Relaxed structures: R3m GeTe(11-20) on R-3c LaAlO3(11-20)

3 cells of GeTe(11-20) on 2 of LaAlO3(11-20), with [1-102] along [2-201]; the film is strained by +4.3% and −0.5% in the plane and −0.8% along its normal. The learned potential PET-MAD placed the film on the substrate, for up to three pairs of terminations. DFT then relaxed up to 6 Å on each side of the interface, with the rest of the substrate held and the rest of the film rigid, and the same atoms of each slab alone.

The strained slab of R3m GeTe(11-20) alone (33 Ge and 33 Te atoms), relaxed in r2SCAN+rVV10:
66
Lattice="-0.0204 7.5582 0 -10.6788 0 0 0 0 34.56" pbc="T T F"
Te -0.807 1.342 6.921
Te -4.372 3.863 6.918
Te -7.938 6.382 6.92
Ge -5.89 1.669 7.121
Ge -9.458 4.189 7.123
Ge -2.347 6.707 7.12
Ge -9.619 0.322 8.755
Ge -2.509 2.842 8.755
Ge -6.073 5.361 8.754
Te -4.296 0.09 8.907
Te -7.86 2.61 8.906
Te -0.751 5.129 8.906
Te -0.82 1.38 11.104
Te -4.386 3.9 11.104
Te -7.953 6.419 11.104
Ge -6.08 1.784 11.198
Ge -9.648 4.304 11.196
Ge -2.535 6.823 11.198
Te -4.367 0.137 13.145
Ge -9.764 0.484 13.138
Te -7.933 2.656 13.145
Ge -2.652 3.003 13.138
Te -0.821 5.176 13.145
Ge -6.218 5.523 13.138
Te -0.811 1.396 15.216
Ge -6.208 1.744 15.209
Te -4.377 3.916 15.216
Ge -9.774 4.263 15.209
Te -7.943 6.435 15.216
Ge -2.662 6.783 15.209
Te -4.367 0.137 17.287
Ge -9.764 0.484 17.28
Te -7.933 2.656 17.287
Ge -2.652 3.003 17.28
Te -0.821 5.176 17.287
Ge -6.218 5.523 17.28
Te -0.811 1.396 19.358
Ge -6.208 1.744 19.35
Te -4.377 3.916 19.358
Ge -9.774 4.263 19.35
Te -7.943 6.435 19.358
Ge -2.662 6.783 19.35
Te -4.367 0.137 21.428
Ge -9.764 0.484 21.421
Te -7.933 2.656 21.428
Ge -2.652 3.003 21.421
Te -0.821 5.176 21.428
Ge -6.218 5.523 21.421
Ge -6.092 1.768 23.391
Ge -9.659 4.288 23.391
Ge -2.546 6.807 23.391
Te -0.814 1.377 23.468
Te -4.381 3.897 23.468
Te -7.947 6.416 23.468
Te -4.313 0.091 25.689
Te -7.879 2.61 25.689
Te -0.767 5.129 25.689
Ge -9.653 0.313 25.848
Ge -2.541 2.832 25.848
Ge -6.107 5.352 25.848
Ge -5.926 1.644 27.479
Ge -9.493 4.163 27.479
Ge -2.38 6.683 27.479
Te -0.809 1.341 27.7
Te -4.375 3.861 27.7
Te -7.942 6.38 27.7

The interface (28 Al, 33 Ge, 28 La, 84 O and 33 Te atoms), relaxed in r2SCAN+rVV10:
206
Lattice="-0.0204 7.5582 0 -10.6788 0 0 0 0 56" pbc="T T F"
O -8.99 0.021 7.585
O -3.65 0.021 7.585
O -7.043 3.759 7.587
O -1.704 3.759 7.587
La -8.025 5.67 8.526
O -5.355 5.668 8.481
La -2.686 5.67 8.526
O -0.015 5.668 8.481
O -10.682 1.89 8.613
La -8.014 1.893 8.571
O -5.343 1.89 8.613
La -2.674 1.893 8.571
Al -5.569 3.799 8.675
Al -0.229 3.799 8.675
Al -10.48 7.539 8.674
Al -5.141 7.539 8.674
O -9.275 3.832 9.74
O -3.936 3.832 9.74
O -6.774 7.505 9.735
O -1.435 7.505 9.735
O -6.558 3.844 10.164
O -1.219 3.844 10.164
O -9.491 7.489 10.163
O -4.151 7.489 10.163
O -8.014 1.889 11.172
O -2.675 1.889 11.172
Al -8.024 0.007 11.289
Al -2.685 0.007 11.289
La -5.345 1.892 11.294
La -0.006 1.892 11.294
Al -8.004 3.772 11.29
Al -2.665 3.772 11.29
La -5.355 5.67 11.308
La -0.016 5.67 11.308
O -8.023 5.67 11.395
O -2.683 5.67 11.395
O -6.634 0.082 12.583
O -1.295 0.082 12.583
O -9.393 3.697 12.585
O -4.053 3.697 12.585
O -9.291 0.105 12.693
O -3.952 0.105 12.693
O -6.736 3.671 12.692
O -1.396 3.671 12.692
O -5.355 5.669 13.817
O -0.015 5.669 13.817
Al -5.339 0 13.967
Al 0 0 13.967
La -8.014 1.89 13.967
La -2.675 1.89 13.967
Al -5.35 3.779 13.967
Al -0.01 3.779 13.967
La -8.024 5.669 13.967
La -2.685 5.669 13.967
O -5.345 1.89 14.118
O -0.005 1.89 14.118
O -6.76 3.885 15.23
O -1.42 3.885 15.23
O -9.289 7.452 15.23
O -3.95 7.452 15.23
O -9.43 3.885 15.38
O -4.09 3.885 15.38
O -6.619 7.452 15.38
O -1.28 7.452 15.38
O -8.014 1.89 16.492
O -2.675 1.89 16.492
Al -8.009 0 16.642
Al -2.67 0 16.642
La -5.345 1.89 16.642
La -0.005 1.89 16.642
Al -8.019 3.779 16.642
Al -2.68 3.779 16.642
La -5.355 5.669 16.642
La -0.015 5.669 16.642
O -8.024 5.669 16.793
O -2.685 5.669 16.793
O -9.419 0.106 17.904
O -4.08 0.106 17.904
O -6.609 3.673 17.904
O -1.27 3.673 17.904
O -6.75 0.106 18.055
O -1.41 0.106 18.055
O -9.279 3.673 18.055
O -3.939 3.673 18.055
O -5.355 5.669 19.167
O -0.015 5.669 19.167
Al -5.339 0 19.317
Al 0 0 19.317
La -8.014 1.89 19.317
La -2.675 1.89 19.317
Al -5.35 3.779 19.317
Al -0.01 3.779 19.317
La -8.024 5.669 19.317
La -2.685 5.669 19.317
O -5.345 1.89 19.468
O -0.005 1.89 19.468
O -9.301 3.899 20.593
O -4 3.888 20.637
O -6.724 7.433 20.648
O -1.411 7.446 20.576
O -6.649 3.872 20.727
O -1.321 3.855 20.693
O -9.402 7.466 20.725
O -4.063 7.463 20.695
O -8.005 1.884 21.87
O -2.701 1.884 21.874
La -10.673 1.879 21.972
La -5.365 1.901 22.012
Al -8.048 3.778 22.016
Al -2.716 3.773 22.003
La -10.69 5.651 21.97
La -5.368 5.662 22.011
Al -2.667 7.549 21.958
Al -8.013 7.551 22.046
O -2.689 5.661 22.11
O -8.03 5.664 22.181
O -1.191 0.079 23.082
O -9.504 3.667 23.106
O -6.603 0.093 23.242
O -4.131 3.702 23.225
O -3.913 0.054 23.498
O -1.462 3.685 23.506
O -9.224 0.075 23.618
O -6.812 3.703 23.612
O -0.059 5.636 24.483
Al -5.464 0.021 24.588
Al -0.181 0 24.59
Al -10.558 3.733 24.557
O -5.313 5.678 24.589
La -2.663 5.683 24.628
La -2.649 1.834 24.695
Al -5.206 3.761 24.703
O -5.301 1.873 24.782
O -0.044 1.875 24.758
La -8.089 5.632 24.795
La -8.036 1.924 24.914
O -1.718 7.487 25.585
O -9.147 3.804 25.653
O -3.712 3.896 25.862
O -6.729 7.429 25.973
Ge -2.45 3.78 27.334
Ge -5.698 6.682 27.411
Te -6.732 4.004 27.559
Te -10.24 6.633 27.606
Te -3.473 1.366 27.901
Ge -8.847 1.374 27.998
Ge -5.127 3.083 29.603
Te -3.262 5.264 29.559
Ge -8.706 5.502 29.552
Te -6.907 0.245 29.651
Ge -1.558 0.441 29.663
Te -10.403 2.721 29.691
Ge -1.612 4.337 31.732
Te -10.417 6.473 31.742
Te -3.279 1.442 31.795
Ge -8.72 1.87 31.798
Te -6.891 4.041 31.808
Ge -5.123 6.817 31.89
Te -6.872 0.203 33.815
Ge -1.59 0.55 33.808
Te -10.438 2.722 33.815
Ge -5.157 3.07 33.808
Te -3.326 5.242 33.815
Ge -8.723 5.589 33.808
Te -3.315 1.462 35.886
Ge -8.713 1.81 35.879
Te -6.882 3.982 35.886
Ge -1.6 4.329 35.879
Te -10.448 6.501 35.886
Ge -5.167 6.849 35.879
Ge -1.59 0.55 37.95
Ge -5.157 3.07 37.95
Ge -8.723 5.589 37.95
Te -6.872 0.203 37.957
Te -10.438 2.722 37.957
Te -3.326 5.242 37.957
Te -3.315 1.462 40.028
Ge -8.713 1.81 40.02
Te -6.882 3.982 40.028
Ge -1.6 4.329 40.02
Te -10.448 6.501 40.028
Ge -5.167 6.849 40.02
Te -6.872 0.203 42.098
Ge -1.59 0.55 42.091
Te -10.438 2.722 42.098
Ge -5.157 3.07 42.091
Te -3.326 5.242 42.098
Ge -8.723 5.589 42.091
Te -3.319 1.443 44.138
Ge -8.597 1.834 44.061
Te -6.885 3.963 44.138
Ge -1.484 4.354 44.061
Te -10.452 6.482 44.138
Ge -5.051 6.873 44.061
Te -6.818 0.157 46.359
Te -10.384 2.676 46.359
Te -3.272 5.195 46.359
Ge -1.479 0.379 46.518
Ge -5.046 2.899 46.518
Ge -8.612 5.418 46.518
Ge -8.431 1.71 48.149
Ge -1.319 4.229 48.149
Ge -4.885 6.748 48.149
Te -3.314 1.407 48.37
Te -6.88 3.927 48.37
Te -10.447 6.446 48.37

The interface (28 Al, 33 Ge, 28 La, 84 O and 33 Te atoms), relaxed in r2SCAN+rVV10:
206
Lattice="-0.0204 7.5582 0 -10.6788 0 0 0 0 56" pbc="T T F"
O -9.022 0.021 7.465
O -3.682 0.021 7.465
O -9.048 3.772 7.509
O -3.709 3.772 7.509
O -5.52 5.679 8.312
O -0.18 5.679 8.312
La -8.083 5.682 8.434
La -2.744 5.682 8.434
La -8.076 1.896 8.452
O -5.452 1.883 8.479
La -2.736 1.896 8.452
O -0.112 1.883 8.479
Al -10.54 3.81 8.579
Al -5.201 3.81 8.579
Al -10.53 7.535 8.557
Al -5.19 7.535 8.557
O -6.767 3.824 9.662
O -1.428 3.824 9.662
O -6.718 7.517 9.74
O -1.378 7.517 9.74
O -9.435 7.45 9.982
O -4.096 7.45 9.982
O -9.489 3.871 10.05
O -4.15 3.871 10.05
O -8.032 1.891 11.053
O -2.693 1.891 11.053
Al -8.014 0.006 11.177
Al -2.675 0.006 11.177
La -5.359 1.877 11.18
La -0.02 1.877 11.18
Al -8.011 3.773 11.176
Al -2.672 3.773 11.176
La -5.397 5.689 11.204
La -0.058 5.689 11.204
O -7.969 5.666 11.296
O -2.629 5.666 11.296
O -6.587 3.672 12.419
O -1.248 3.672 12.419
O -9.346 0.093 12.53
O -6.683 0.099 12.524
O -4.007 0.093 12.53
O -1.344 0.099 12.524
O -9.243 3.693 12.64
O -3.903 3.693 12.64
O -5.355 5.669 13.704
O -0.015 5.669 13.704
Al -5.339 0 13.854
Al 0 0 13.854
La -8.014 1.89 13.854
La -2.675 1.89 13.854
Al -5.35 3.779 13.854
Al -0.01 3.779 13.854
La -8.024 5.669 13.854
La -2.685 5.669 13.854
O -5.345 1.89 14.005
O -0.005 1.89 14.005
O -6.76 3.885 15.117
O -1.42 3.885 15.117
O -9.289 7.452 15.117
O -3.95 7.452 15.117
O -9.43 3.885 15.267
O -4.09 3.885 15.267
O -6.619 7.452 15.267
O -1.28 7.452 15.267
O -8.014 1.89 16.379
O -2.675 1.89 16.379
Al -8.009 0 16.529
Al -2.67 0 16.529
La -5.345 1.89 16.529
La -0.005 1.89 16.529
Al -8.019 3.779 16.529
Al -2.68 3.779 16.529
La -5.355 5.669 16.529
La -0.015 5.669 16.529
O -8.024 5.669 16.68
O -2.685 5.669 16.68
O -9.419 0.106 17.791
O -4.08 0.106 17.791
O -6.609 3.673 17.791
O -1.27 3.673 17.791
O -6.75 0.106 17.942
O -1.41 0.106 17.942
O -9.279 3.673 17.942
O -3.939 3.673 17.942
O -5.355 5.669 19.054
O -0.015 5.669 19.054
Al -5.339 0 19.204
Al 0 0 19.204
La -8.014 1.89 19.204
La -2.675 1.89 19.204
Al -5.35 3.779 19.204
Al -0.01 3.779 19.204
La -8.024 5.669 19.204
La -2.685 5.669 19.204
O -5.345 1.89 19.355
O -0.005 1.89 19.355
O -3.904 7.465 20.406
O -9.35 3.884 20.521
O -1.35 3.884 20.547
O -9.262 7.468 20.455
O -6.69 3.897 20.554
O -4.035 3.872 20.576
O -1.26 7.446 20.643
O -6.586 7.443 20.66
O -7.936 1.892 21.735
O -2.621 1.893 21.761
Al -7.989 0.002 21.909
La -5.386 1.908 21.875
La -0.031 1.907 21.859
Al -8.039 3.781 21.885
Al -2.684 3.788 21.902
La -10.692 5.647 21.874
La -5.355 5.673 21.891
Al -2.693 7.549 21.874
O -8.041 5.668 22.045
O -2.699 5.667 22.029
O -4.176 0.115 22.961
O -9.415 0.139 23.091
O -9.455 3.627 23.05
O -4.027 3.667 23.203
O -1.378 3.711 23.335
O -6.776 0.067 23.432
O -1.447 0.069 23.391
O -6.755 3.724 23.387
Al -10.579 0.009 24.43
O -0.075 5.692 24.396
Al -5.177 0.037 24.483
Al -5.255 3.742 24.509
Al -10.553 3.777 24.506
O -5.401 5.676 24.473
La -2.654 1.887 24.609
La -8.029 5.665 24.63
La -8.064 1.913 24.717
O -5.473 1.887 24.696
O -0.12 1.866 24.713
La -2.723 5.644 24.656
O -3.604 7.551 25.424
O -9.05 3.876 25.511
O -9.266 7.457 25.737
O -4.04 3.843 25.851
Te -1.346 4.514 27.42
Ge -10.077 0.019 27.501
Ge -3.539 2.918 27.451
Te -5.484 7.404 27.774
Ge -6.831 5.122 27.865
Te -8.627 2.241 27.969
Te -5.222 3.642 29.581
Ge -10.478 3.681 29.62
Te -8.755 5.973 29.596
Te -1.708 1.073 29.754
Ge -6.88 1.275 29.755
Ge -3.481 6.476 29.763
Ge -10.664 0.174 31.795
Ge -3.255 2.599 31.789
Te -1.691 4.835 31.765
Te -8.873 2.309 31.906
Te -5.212 7.3 31.862
Ge -6.972 5.134 31.971
Te -1.684 1.048 33.892
Ge -7.082 1.396 33.885
Te -5.251 3.568 33.892
Ge -10.648 3.915 33.885
Te -8.817 6.087 33.892
Ge -3.536 6.434 33.885
Ge -10.638 0.136 35.955
Te -8.807 2.308 35.963
Ge -3.526 2.655 35.955
Te -1.694 4.827 35.963
Ge -7.092 5.175 35.955
Te -5.261 7.347 35.963
Te -1.684 1.048 38.033
Ge -7.082 1.396 38.026
Te -5.251 3.568 38.033
Ge -10.648 3.915 38.026
Te -8.817 6.087 38.033
Ge -3.536 6.434 38.026
Ge -10.638 0.136 40.097
Te -8.807 2.308 40.104
Ge -3.526 2.655 40.097
Te -1.694 4.827 40.104
Ge -7.092 5.175 40.097
Te -5.261 7.347 40.104
Te -1.684 1.048 42.175
Ge -7.082 1.396 42.167
Te -5.251 3.568 42.175
Ge -10.648 3.915 42.167
Te -8.817 6.087 42.175
Ge -3.536 6.434 42.167
Ge -10.522 0.16 44.137
Ge -3.409 2.68 44.137
Ge -6.976 5.199 44.137
Te -8.811 2.289 44.215
Te -1.698 4.808 44.215
Te -5.264 7.328 44.215
Te -1.63 1.002 46.436
Te -5.197 3.522 46.436
Te -8.763 6.041 46.436
Ge -6.971 1.225 46.594
Ge -10.537 3.744 46.594
Ge -3.425 6.263 46.594
Ge -10.356 0.036 48.225
Ge -3.244 2.555 48.225
Ge -6.81 5.075 48.225
Te -8.805 2.253 48.446
Te -1.693 4.772 48.446
Te -5.259 7.292 48.446
